Relaxed structures: amorphous Al37Si37Mg26 oxide

A learned potential made each cell by melting and quenching, and DFT then relaxed it at 0 K.

A cell of the glass, with its volume free (Al14Mg10O59Si14), relaxed in r2SCAN+rVV10:
97
Lattice="10.4238 0 0 0 10.4238 0 0 0 10.4238" pbc="T T T"
O 9.721 6.298 0.24
O 0.952 0.491 0.321
Si 3.65 6.795 0.406
O 3.204 8.347 0.473
O 6.432 2.488 0.552
Al 10.294 1.815 0.845
Mg 2.008 4.468 1.013
Al 5.269 3.653 1.101
O 7.554 8.509 1.322
O 3.616 3.442 1.547
O 0.335 8.264 1.494
Mg 1.957 9.486 1.483
O 1.108 2.784 1.6
Si 10.265 6.696 1.747
O 3.292 0.622 1.949
O 3.879 6.239 1.884
O 9.282 0.999 2.077
Al 2.663 2.218 2.215
O 1.036 5.709 2.245
O 5.204 9.231 2.414
Mg 9.24 9.339 2.452
Si 6.592 8.456 2.595
O 5.728 4.384 2.677
O 7.965 3.157 2.982
O 9.282 6.665 3.095
Si 4.083 10.186 3.101
Al 4.879 5.822 3.236
O 6.276 6.939 3.187
Si 8.848 1.908 3.383
O 2.765 9.272 3.485
O 7.649 8.82 3.788
O 2.588 2.463 3.962
O 10.212 2.606 3.95
Al 6.806 3.919 3.993
O 10.291 9.533 4.136
O 4.849 0.684 4.152
Mg 0.653 5.964 4.182
Al 7.843 6.887 4.281
O 8.001 1.027 4.466
Al 1.435 8.995 4.606
Si 1.164 2.463 4.724
O 4.383 5.36 4.879
O 7.397 5.256 4.965
Al 6.276 1.107 5.067
O 1.512 7.351 5.186
O 6.035 2.883 5.285
Mg 8.65 9.705 5.358
Mg 3.889 3.384 5.51
O 0.971 1.159 5.619
O 1.452 3.806 5.627
O 10.097 5.475 5.82
O 8.578 7.599 5.78
O 5.613 7.71 6.019
O 2.093 9.483 6.25
O 6.515 10.21 6.181
Al 4.691 6.268 6.397
Si 0.308 4.252 6.731
Si 1.963 0.6 6.76
O 3.279 1.529 6.795
Si 9.368 6.632 6.802
O 9.657 3.09 6.912
Mg 7.291 4.389 6.871
Al 1.825 7.784 6.977
Si 5.914 8.951 7.02
O 3.126 6.531 7.221
O 3.656 4.003 7.448
O 8.927 0.37 7.516
O 0.107 7.451 7.542
O 5.805 5.546 7.656
O 8.606 5.634 7.802
O 4.639 9.17 7.93
O 0.971 4.778 8.08
O 7.18 8.704 8.104
O 1.126 0.754 8.151
Al 9.159 2.033 8.209
Al 3.785 2.462 8.272
Al 2.664 5.182 8.302
O 7.599 3.001 8.489
O 5.328 1.835 8.575
O 2.026 8.396 8.655
Si 8.209 9.868 8.664
Al 3.531 9.034 9.22
Si 5.781 5.627 9.295
Si 6.624 2.004 9.458
O 2.434 2.601 9.454
Mg 0.36 7.921 9.514
O 3.3 0.264 9.622
O 7.476 0.597 9.558
Si 1.932 1.055 9.557
Mg 8.858 4.665 9.572
O 9.173 8.964 9.566
O 9.726 2.621 9.816
O 4.929 6.969 9.793
O 4.961 4.423 9.956
O 7.214 5.721 10.003
O 2.586 5.785 10.032
Mg 7.986 7.487 10.194

A cell of the glass, with its volume free (Al14Mg10O59Si14), relaxed in r2SCAN+rVV10:
97
Lattice="10.4227 0 0 0 10.4227 0 0 0 10.4227" pbc="T T T"
Si 9.418 9.359 0.09
O 3.39 8.975 0.199
O 3.188 1.985 0.34
O 0.217 8.361 0.365
O 9.39 3.409 0.731
Mg 8.037 6.831 0.935
O 9.4 0.232 1.002
O 6.19 1.482 1.355
O 5.904 4.718 1.558
O 2.579 4.748 1.65
Si 3.708 8.704 1.783
O 3.93 7.101 1.88
Mg 2.422 2.796 2.12
O 4.967 9.614 2.186
Si 9.612 3.33 2.369
Al 6.353 0.195 2.48
O 0.477 2.291 2.528
Al 5.325 6.164 2.464
O 6.69 7.223 2.545
Mg 6.37 3.028 2.569
O 2.481 9.158 2.716
O 9.115 7.425 2.846
O 7.787 9.674 2.795
Mg 9.518 0.719 2.921
O 8.323 2.458 2.944
O 9.732 4.756 3.077
Al 2.654 5.764 3.105
O 4.089 2.668 3.235
O 1.361 6.803 3.445
Si 7.769 8.145 3.351
O 4.346 5.572 3.759
Al 10.176 6.308 3.756
O 6.131 0.95 4.153
Si 2.166 9.431 4.276
O 0.535 9.729 4.33
Al 4.386 1.339 4.36
O 2.318 4.449 4.418
O 6.05 3.82 4.486
O 2.854 0.494 4.556
Al 4.196 3.98 4.587
O 9.049 0.76 4.946
O 7.471 8.216 4.918
Al 7.474 1.438 5.303
O 9.771 6.363 5.492
O 2.663 8.512 5.484
Si 10.101 10.176 5.654
O 4.201 2.339 5.774
Si 6.873 4.227 5.814
O 7.241 5.779 5.824
O 8.071 3.085 5.876
O 5.204 7.483 5.924
Si 2.044 4.552 6.042
Si 6.766 7.309 6.062
Mg 2.316 1.621 6.217
O 1.14 3.231 6.288
O 3.615 4.536 6.505
O 9.404 9.076 6.508
Al 3.981 8.462 6.627
O 0.7 0.554 6.694
O 6.956 0.869 6.919
O 1.423 5.806 6.857
O 4.516 10.15 6.85
Mg 9.772 3.099 6.967
Si 10.241 6.091 6.986
O 6.031 3.89 7.154
Al 4.406 3.158 7.401
O 7.255 7.834 7.554
Si 5.638 0.406 7.787
O 9.498 4.877 7.791
O 2.943 2.26 8.034
Al 8.81 8.528 8.042
O 10.119 7.274 8.173
Mg 7.112 2.684 8.289
O 4.111 7.807 8.344
Al 0.806 10.37 8.353
O 5.3 1.887 8.511
O 1.892 9.06 8.469
O 8.992 2.616 8.71
O 9.61 9.946 8.93
Mg 6.062 8.081 9.167
O 5.856 10.017 9.17
Si 2.871 8.134 9.328
O 1.03 1.297 9.435
Si 2.253 2.385 9.494
Al 8.976 4.291 9.593
O 1.679 3.893 9.651
O 7.127 4.172 9.662
O 4.416 4.701 9.727
O 2.103 6.689 9.807
Al 0.276 6.898 9.863
O 8.136 8.437 10.076
Mg 9.721 1.733 10.264
Si 5.902 5.001 10.332
O 6.279 6.568 10.318
Mg 4.93 1.063 10.402
Al 2.791 5.043 10.372
O 9.437 5.841 10.368

A cell of the glass, with its volume free (Al14Mg10O59Si14), relaxed in r2SCAN+rVV10:
97
Lattice="10.5789 0 0 0 10.5789 0 0 0 10.5789" pbc="T T T"
O 7.024 10.466 0.011
Mg 0.51 2.501 0.221
O 1.787 0.901 0.345
Si 0.902 10.107 0.255
Al 5.741 2.058 0.435
O 4.801 6.152 0.446
O 8.813 5.1 0.536
O 1.644 8.67 0.465
O 4.296 1.08 0.612
O 7.288 7.799 0.594
O 4.999 3.644 0.712
Al 0.546 7.274 0.73
O 4.913 8.74 0.707
Mg 8.564 1.042 0.912
O 1.855 6.226 1.149
O 2.275 3.055 1.342
Mg 3.322 7.708 1.302
Al 6.477 9.355 1.326
Al 8.302 6.552 1.371
Si 3.033 1.556 1.507
O 7.048 2.178 1.648
O 10.502 10.21 1.583
Al 1.888 4.686 1.947
O 9.785 7.392 1.867
O 10.075 2.05 1.984
O 8.02 10.139 2.257
Mg 4.666 3.832 2.579
O 7.213 6.151 2.628
O 2.256 0.672 2.827
O 0.392 4.43 2.778
O 4.159 2.05 2.877
Al 0.472 0.647 3.031
O 3.284 5.045 3.006
Mg 9.443 8.919 2.959
O 5.868 9.541 3.094
Al 7.202 2.641 3.332
Si 10.184 3.135 3.251
O 3.344 7.755 3.327
Si 7.216 10.267 3.704
O 6.168 4.036 3.788
O 8.705 3.425 3.875
Si 6.595 5.623 3.973
Si 3.522 6.299 4.015
Al 3.392 1.205 4.163
O 0.347 2.042 4.24
O 0.106 9.833 4.155
O 7.009 1.177 4.254
O 5.176 6.412 4.301
Mg 4.815 8.634 4.421
O 8.056 9.284 4.655
O 4.034 10.414 5.138
O 7.664 5.925 5.162
O 2.677 6.057 5.328
O 2.858 2.308 5.429
Mg 8.737 4.357 5.727
O 0.07 4.621 5.674
Si 0.371 9.321 5.688
O 0.404 7.702 5.846
Al 1.087 6.016 6.006
Mg 0.757 2.798 6.055
O 1.69 10.151 6.099
O 5.997 8.321 6.28
Al 6.976 6.765 6.622
Mg 8.037 9.314 6.616
Si 3.204 10.255 6.567
O 5.857 5.474 6.826
O 9.943 9.79 6.872
Si 3.347 2.487 6.991
O 4.786 3.136 7.176
O 7.47 3.373 7.157
O 3.632 8.848 7.245
O 9.971 2.023 7.292
O 8.33 7.509 7.376
O 3.375 0.946 7.546
O 2.062 3.288 7.589
Si 6.039 4.092 7.591
Si 5.183 8.652 7.689
O 1.176 6.041 7.766
Mg 10.193 7.428 7.907
O 8.014 0.147 8.1
Al 9.784 0.492 8.24
Al 8.812 2.929 8.323
O 5.608 10.088 8.278
O 9.149 4.656 8.493
Al 1.829 4.698 8.668
O 5.552 7.486 8.693
Si 6.727 0.372 9.062
O 6.003 4.547 9.162
O 6.341 1.911 9.339
O 3.352 4.71 9.421
O 0.101 10.101 9.432
O 9.342 1.895 9.745
O 10.257 6.796 9.817
Si 9.794 5.201 9.852
O 0.616 4.301 9.979
Si 4.743 4.776 10.166
Al 5.727 7.473 10.408

A cell of the glass, with its volume free (Al14Mg10O59Si14), relaxed in r2SCAN+rVV10:
97
Lattice="10.381 0 0 0 10.381 0 0 0 10.381" pbc="T T T"
Si 7.895 2.128 0.373
O 8.336 3.628 0.377
O 5.655 3.729 0.469
Al 5.855 5.522 0.479
O 6.481 9.544 0.549
O 9.748 8.606 0.598
O 0.672 3.766 0.669
O 1.449 0.601 0.928
Si 3.566 7.703 0.884
Si 4.409 2.85 1.041
O 9.357 6.08 0.955
O 3.837 9.291 0.957
O 5.051 7.048 1.119
O 4.824 1.289 1.157
Si 5.199 10.101 1.39
Mg 8.492 10.045 1.492
Si 9.371 7.45 1.733
O 7.574 1.408 1.781
O 2.581 7.056 1.936
O 6.839 5.621 2.04
Si 0.278 3.672 2.246
Si 0.99 0.669 2.435
O 4.042 3.454 2.486
O 8.112 8.199 2.477
O 9.133 3.987 2.747
O 0.639 2.229 2.831
Mg 6.234 7.608 2.775
O 10.024 10.203 2.831
Si 7.699 4.663 3.04
O 0.041 7.371 2.962
O 5.495 9.786 2.98
O 1.2 4.696 3.146
Al 1.491 6.422 3.078
O 6.662 3.435 3.431
Mg 6.744 1.259 3.532
O 2.124 0.254 3.579
Si 5.028 3.331 3.791
Mg 9.527 8.794 4.128
O 4.983 1.819 4.332
O 8.052 5.684 4.279
Mg 4.027 0.053 4.5
O 4.673 4.593 4.683
O 1.852 6.469 4.803
O 7.961 0.591 4.868
O 5.988 7.204 4.891
Al 1.303 0.26 5.158
Mg 1.452 4.506 5.169
Si 7.491 6.719 5.396
O 3.398 8.425 5.361
O 0.805 8.926 5.364
O 8.32 8.096 5.542
O 0.07 1.387 5.551
Si 1.95 7.803 5.702
Si 8.883 1.503 5.882
O 8.451 3.044 6.023
O 2.651 0.687 6.134
O 5.281 9.799 6.064
Al 4.856 7.794 6.186
Al 4.3 4.53 6.342
O 0.06 5.197 6.326
Mg 7.326 9.659 6.305
O 2.791 3.608 6.39
Al 8.88 4.499 6.799
O 7.583 5.766 6.754
O 3.97 6.206 6.874
Al 2.677 2.045 7.214
O 8.552 0.697 7.263
O 1.802 7.438 7.337
Si 4.801 0.052 7.534
O 5.613 4.195 7.454
O 5.942 7.56 7.619
O 4.369 1.615 7.784
Al 0.437 5.761 7.961
Al 6.166 5.814 8.068
O 3.669 9.477 8.166
O 6.235 10.147 8.251
O 1.503 2.234 8.547
O 9.457 4.611 8.499
Al 3.302 6.151 8.564
Al 2.21 8.707 8.574
Al 7.799 0.466 8.811
O 1.892 5.089 8.768
O 10.066 7.045 8.848
Mg 5.371 2.937 8.904
O 8.357 9.069 8.881
O 0.679 9.489 8.895
Mg 6.514 8.419 9.296
Si 9.795 8.517 9.34
O 4.767 5.681 9.353
O 6.904 1.881 9.466
O 7.171 5.953 9.612
Mg 0.572 0.938 9.695
Al 1.772 3.558 9.717
O 2.878 7.503 9.735
Al 8.73 5.13 10.021
O 9.016 0.974 10.149
O 3.366 3.09 10.228

A cell of the glass, with its volume free (Al14Mg10O61Si15), relaxed in r2SCAN+rVV10:
100
Lattice="10.6124 0 0 0 10.6124 0 0 0 10.6124" pbc="T T T"
O 8.276 7.391 0.012
Si 3.779 3.862 0.133
Si 0.191 10.594 0.259
Si 7.84 5.839 0.441
O 4.264 2.404 0.722
Mg 4.889 6.952 0.677
O 0.485 7.447 0.898
O 1.291 0.901 0.971
Al 0.819 4.143 0.994
O 6.421 5.854 1.139
O 4.122 4.992 1.221
Al 9.528 8.107 1.235
O 7.417 10.064 1.2
O 10.015 9.74 1.327
O 9.915 3.122 1.491
O 8.877 5.387 1.575
O 1.393 5.461 2.099
O 3.001 7.583 2.056
O 1.851 3.07 2.174
Si 1.4 7.09 2.154
O 5.392 8.225 2.236
Al 4.202 1.717 2.359
Si 1.364 1.553 2.455
Si 8.998 4.011 2.47
Al 6.335 9.774 2.529
O 5.279 0.48 2.73
Mg 5.787 4.735 2.723
O 8.926 7.793 2.823
O 7.543 3.407 2.882
O 2.752 0.845 3.084
Mg 2.815 4.54 3.147
Si 4.197 7.693 3.21
O 0.168 1.495 3.491
O 4.324 3.127 3.477
O 0.881 7.597 3.599
O 4.429 6.136 3.728
O 9.764 4.48 3.795
O 7.199 9.451 4.031
Mg 10.024 6.301 4.226
Si 8.47 8.512 4.199
O 4.006 8.748 4.44
Al 3.197 10.392 4.504
Al 7.384 3.231 4.703
O 6.286 4.635 4.719
Mg 0.246 3.198 4.788
O 1.841 4.512 4.882
Mg 0.11 0.384 5.032
Al 4.602 2.509 5.114
O 8.348 7.127 5.061
O 9.697 9.242 5.072
O 1.682 9.793 5.069
O 6.269 2.077 5.442
Al 0.725 8.365 5.441
O 4.194 0.812 5.527
O 8.883 2.659 5.469
Al 4.936 5.525 5.5
O 0.636 6.62 5.822
O 1.258 1.934 5.876
Si 1.874 5.582 6.117
O 3.336 6.353 6.084
O 5.837 6.777 6.343
O 4.299 3.8 6.378
Mg 4.362 8.053 6.382
Al 5.788 0.628 6.64
Al 7.576 6.752 6.565
O 7.532 0.375 6.915
Al 8.632 1.727 6.927
O 10.104 0.692 7.128
O 8.542 5.411 7.152
O 0.583 8.738 7.285
Si 1.021 1.401 7.358
O 5.138 9.627 7.404
Mg 8.981 9.602 7.414
O 1.663 4.952 7.575
O 6.406 4.222 7.679
O 7.917 7.97 7.749
O 2.096 0.246 7.753
Si 5.034 3.423 7.818
O 5.225 1.82 7.959
O 8.623 2.928 8.237
Si 7.926 4.39 8.181
Si 1.629 9.405 8.309
O 3.072 8.574 8.503
O 0.906 2.421 8.557
Al 1.134 4.086 8.928
Si 4.561 9.251 8.914
O 4.456 3.928 9.251
Al 7.32 8.285 9.332
O 7.993 9.883 9.365
O 5.536 8.005 9.564
O 0.84 9.701 9.697
O 7.845 4.845 9.765
Mg 5.345 1.446 9.956
O 4.512 10.379 9.993
O 10.489 4.421 10.069
Mg 9.158 2.892 10.196
O 9.561 0.945 10.361
O 7.212 1.738 10.406
O 2.218 3.999 10.376
Si 7.988 0.341 10.596

A cell of the glass, with its volume free (Al14Mg10O59Si14), relaxed in r2SCAN+rVV10:
97
Lattice="10.5169 0 0 0 10.5169 0 0 0 10.5169" pbc="T T T"
Si 0.578 1.389 0.008
O 8.995 5.523 0.126
O 9.607 0.757 0.16
O 0.7 2.953 0.295
O 9.455 8.214 0.291
Si 1.831 4.137 0.398
Mg 6.038 9.472 0.448
O 6.697 0.853 0.53
Si 4.55 2.562 0.477
Al 3.058 10.292 0.473
Al 8.211 6.956 0.697
O 3.26 3.522 0.81
O 4.03 8.79 0.923
O 1.462 0.538 1.083
O 1.246 5.102 1.522
Mg 9.431 9.647 1.617
O 7.49 9.432 1.944
O 5.201 2.385 1.984
O 8.258 2.229 2.109
Al 6.696 1.424 2.188
O 7.766 6.911 2.413
O 3.568 10.495 2.5
Si 3.934 8.874 2.557
Mg 1.594 1.124 3.001
Si 7.03 8.283 2.981
Al 0.869 4.488 3.089
O 5.402 8.428 3.098
O 0.198 2.817 3.188
O 10.129 8.508 3.21
O 9.784 0.449 3.295
Si 9.279 2.047 3.32
Al 4.396 1.265 3.524
O 6.064 0.657 3.621
O 2.956 2.257 3.616
O 2.963 8.206 3.637
Mg 9.009 7.055 4.014
O 2.25 4.768 4.117
O 10.264 5.46 4.064
Si 10.411 9.702 4.248
O 1.399 10.276 4.409
O 7.458 8.339 4.519
O 8.416 2.264 4.648
Mg 2.596 6.579 4.731
Al 3.045 3.424 4.887
O 4.789 3.52 5.037
Mg 5.865 9.687 5.044
O 3.983 0.308 5.129
Al 2.706 9.362 5.351
O 6.892 5.318 5.473
Si 10.329 5.309 5.699
O 4.319 6.007 5.695
O 9.776 9.38 5.702
O 1.599 7.972 5.808
Si 5.467 4.732 5.851
O 9.51 6.705 6.037
O 9.601 3.967 6.141
Si 8.634 2.64 6.204
O 4.156 8.536 6.157
O 2.503 2.635 6.433
O 1.231 5.295 6.477
Al 3.565 1.2 6.637
O 6.822 10.148 6.608
Al 0.1 8.07 6.664
Mg 7.654 6.442 6.837
O 9.685 1.596 6.865
Si 4.334 7.135 6.93
O 7.276 2.801 6.992
O 2.32 10.44 7.03
Mg 8.758 10.361 7.131
Mg 0.665 2.81 7.43
O 5.292 4.417 7.479
O 5.834 7.11 7.584
O 4.938 1.229 7.703
Si 6.184 0.238 7.96
O 3.249 6.516 7.997
O 8.32 8.132 8.134
O 0.019 9.542 8.124
Al 1.453 5.779 8.189
O 0.376 7.149 8.28
Al 6.659 3.663 8.407
O 7.775 5.151 8.362
Si 1.493 10.26 8.402
O 7.627 0.695 8.638
O 10.413 4.385 8.615
Al 6.665 8.056 8.779
O 1.092 1.279 8.943
Mg 4.134 4.882 8.951
O 5.738 9.532 8.977
Al 9.791 8.194 9.139
Si 8.974 4.58 9.348
O 2.229 4.821 9.482
O 8.165 3.138 9.633
O 2.242 9.546 9.593
O 5.377 3.446 9.837
Al 8.048 1.459 10.149
O 6.754 7.569 10.435
O 3.979 1.15 10.463
